Relaxed structures from a DFT study of these cases:
- bulk tetragonal (P4mm) PbTiO3; stress-free
- bulk cubic perovskite SrRuO3; stress-free
- a shorted capacitor of tetragonal (P4mm) PbTiO3 (001) between SrO-ended SrRuO3(001) electrodes; 17 cation planes thick, ending in TiO2, cubic perovskite SrRuO3 strained to fit the film, abrupt single-domain model

They can include metastable forms, forms that only their symmetry keeps from distorting, and reference structures, such as a clean host or a free molecule. Many lattices were held, and may come from another functional. Learned potentials proposed many of the starting structures, and made any amorphous part.

A periodic stack of film and electrode (1 Al, 36 O, 8 Pb, 3 Ru, 4 Sr and 8 Ti atoms), relaxed in r2SCAN+rVV10 with its third lattice vector free:
60
Lattice="3.8785 0 0 0 3.8785 0 0 0 48.6577" pbc="T T T"
Pb 0 0 0.038
O 1.939 0 1.697
O 0 1.939 1.697
Ti 1.939 1.939 1.983
O 1.939 1.939 3.779
Pb 0 0 4.152
O 1.939 0 5.808
O 0 1.939 5.808
Ti 1.939 1.939 6.094
O 1.939 1.939 7.89
Pb 0 0 8.264
O 1.939 0 9.921
O 0 1.939 9.921
Ti 1.939 1.939 10.208
O 1.939 1.939 12.003
Pb 0 0 12.377
O 1.939 0 14.031
O 0 1.939 14.031
Ti 1.939 1.939 14.317
O 1.939 1.939 16.112
Pb 0 0 16.486
O 1.939 0 18.142
O 0 1.939 18.142
Ti 1.939 1.939 18.428
O 1.939 1.939 20.224
Pb 0 0 20.598
O 1.939 0 22.255
O 0 1.939 22.255
Ti 1.939 1.939 22.543
O 1.939 1.939 24.339
Pb 0 0 24.707
O 1.939 0 26.355
O 0 1.939 26.355
Ti 1.939 1.939 26.649
O 1.939 1.939 28.457
Pb 0 0 28.787
O 1.939 0 30.408
O 0 1.939 30.408
Al 1.939 1.939 30.449
Sr 0 0 32.269
O 1.939 1.939 32.328
O 1.939 0 34.34
O 0 1.939 34.34
Ru 1.939 1.939 34.291
Sr 0 0 36.31
O 1.939 1.939 36.324
O 1.939 0 38.306
O 0 1.939 38.306
Ru 1.939 1.939 38.324
O 1.939 1.939 40.288
Sr 0 0 40.363
O 1.939 0 42.257
O 0 1.939 42.257
Ru 1.939 1.939 42.361
O 1.939 1.939 44.244
Sr 0 0 44.581
O 1.939 0 46.231
O 0 1.939 46.231
Ti 1.939 1.939 46.541
O 1.939 1.939 48.332

A periodic stack of film and electrode (1 Al, 36 O, 8 Pb, 3 Ru, 4 Sr and 8 Ti atoms), relaxed in r2SCAN+rVV10 with its third lattice vector free:
60
Lattice="3.8785 0 0 0 3.8785 0 0 0 48.6217" pbc="T T T"
Ti 1.939 1.939 1.661
O 1.939 0 1.953
O 0 1.939 1.953
Pb 0 0 3.598
O 1.939 1.939 3.964
Ti 1.939 1.939 5.759
O 1.939 0 6.045
O 0 1.939 6.045
Pb 0 0 7.698
O 1.939 1.939 8.07
Ti 1.939 1.939 9.866
O 1.939 0 10.152
O 0 1.939 10.152
Pb 0 0 11.808
O 1.939 1.939 12.181
Ti 1.939 1.939 13.977
O 1.939 0 14.262
O 0 1.939 14.262
Pb 0 0 15.916
O 1.939 1.939 16.289
Ti 1.939 1.939 18.084
O 1.939 0 18.369
O 0 1.939 18.369
Pb 0 0 20.023
O 1.939 1.939 20.395
Ti 1.939 1.939 22.191
O 1.939 0 22.477
O 0 1.939 22.477
Pb 0 0 24.134
O 1.939 1.939 24.506
Ti 1.939 1.939 26.302
O 1.939 0 26.589
O 0 1.939 26.589
Pb 0 0 28.248
O 1.939 1.939 28.613
Ti 1.939 1.939 30.403
O 1.939 0 30.713
O 0 1.939 30.713
Sr 0 0 32.362
O 1.939 1.939 32.697
Ru 1.939 1.939 34.58
O 1.939 0 34.683
O 0 1.939 34.683
Sr 0 0 36.578
O 1.939 1.939 36.653
O 1.939 0 38.634
O 0 1.939 38.634
Ru 1.939 1.939 38.616
Sr 0 0 40.631
O 1.939 1.939 40.616
O 1.939 0 42.599
O 0 1.939 42.599
Ru 1.939 1.939 42.648
O 1.939 1.939 44.61
Sr 0 0 44.669
O 1.939 0 46.528
O 0 1.939 46.528
Al 1.939 1.939 46.489
Pb 0 0 48.147
O 1.939 1.939 48.476

A periodic stack of film and electrode (36 O, 8 Pb, 3 Ru, 4 Sr and 9 Ti atoms), relaxed in r2SCAN+rVV10 with its third lattice vector free:
60
Lattice="3.8785 0 0 0 3.8785 0 0 0 48.0993" pbc="T T T"
Pb 0 0 0.012
O 1.939 0 1.809
O 0 1.939 1.809
Ti 1.939 1.939 1.977
O 1.939 1.939 3.837
Pb 0 0 4.025
O 1.939 0 5.819
O 0 1.939 5.819
Ti 1.939 1.939 5.986
O 1.939 1.939 7.848
Pb 0 0 8.037
O 1.939 0 9.83
O 0 1.939 9.83
Ti 1.939 1.939 9.997
O 1.939 1.939 11.859
Pb 0 0 12.048
O 1.939 0 13.844
O 0 1.939 13.844
Ti 1.939 1.939 14.011
O 1.939 1.939 15.872
Pb 0 0 16.061
O 1.939 0 17.858
O 0 1.939 17.858
Ti 1.939 1.939 18.026
O 1.939 1.939 19.887
Pb 0 0 20.076
O 1.939 0 21.871
O 0 1.939 21.871
Ti 1.939 1.939 22.039
O 1.939 1.939 23.901
Pb 0 0 24.092
O 1.939 0 25.887
O 0 1.939 25.887
Ti 1.939 1.939 26.053
O 1.939 1.939 27.915
Pb 0 0 28.11
O 1.939 0 29.933
O 0 1.939 29.933
Ti 1.939 1.939 30.065
O 1.939 1.939 31.894
Sr 0 0 32.09
O 1.939 0 33.879
O 0 1.939 33.879
Ru 1.939 1.939 33.957
O 1.939 1.939 35.936
Sr 0 0 36.006
O 1.939 0 37.94
O 0 1.939 37.94
Ru 1.939 1.939 37.98
Sr 0 0 40.021
O 1.939 1.939 39.952
O 1.939 0 41.95
O 0 1.939 41.95
Ru 1.939 1.939 42.031
O 1.939 1.939 43.96
Sr 0 0 44.133
O 1.939 0 45.887
O 0 1.939 45.887
Ti 1.939 1.939 46.067
O 1.939 1.939 47.924
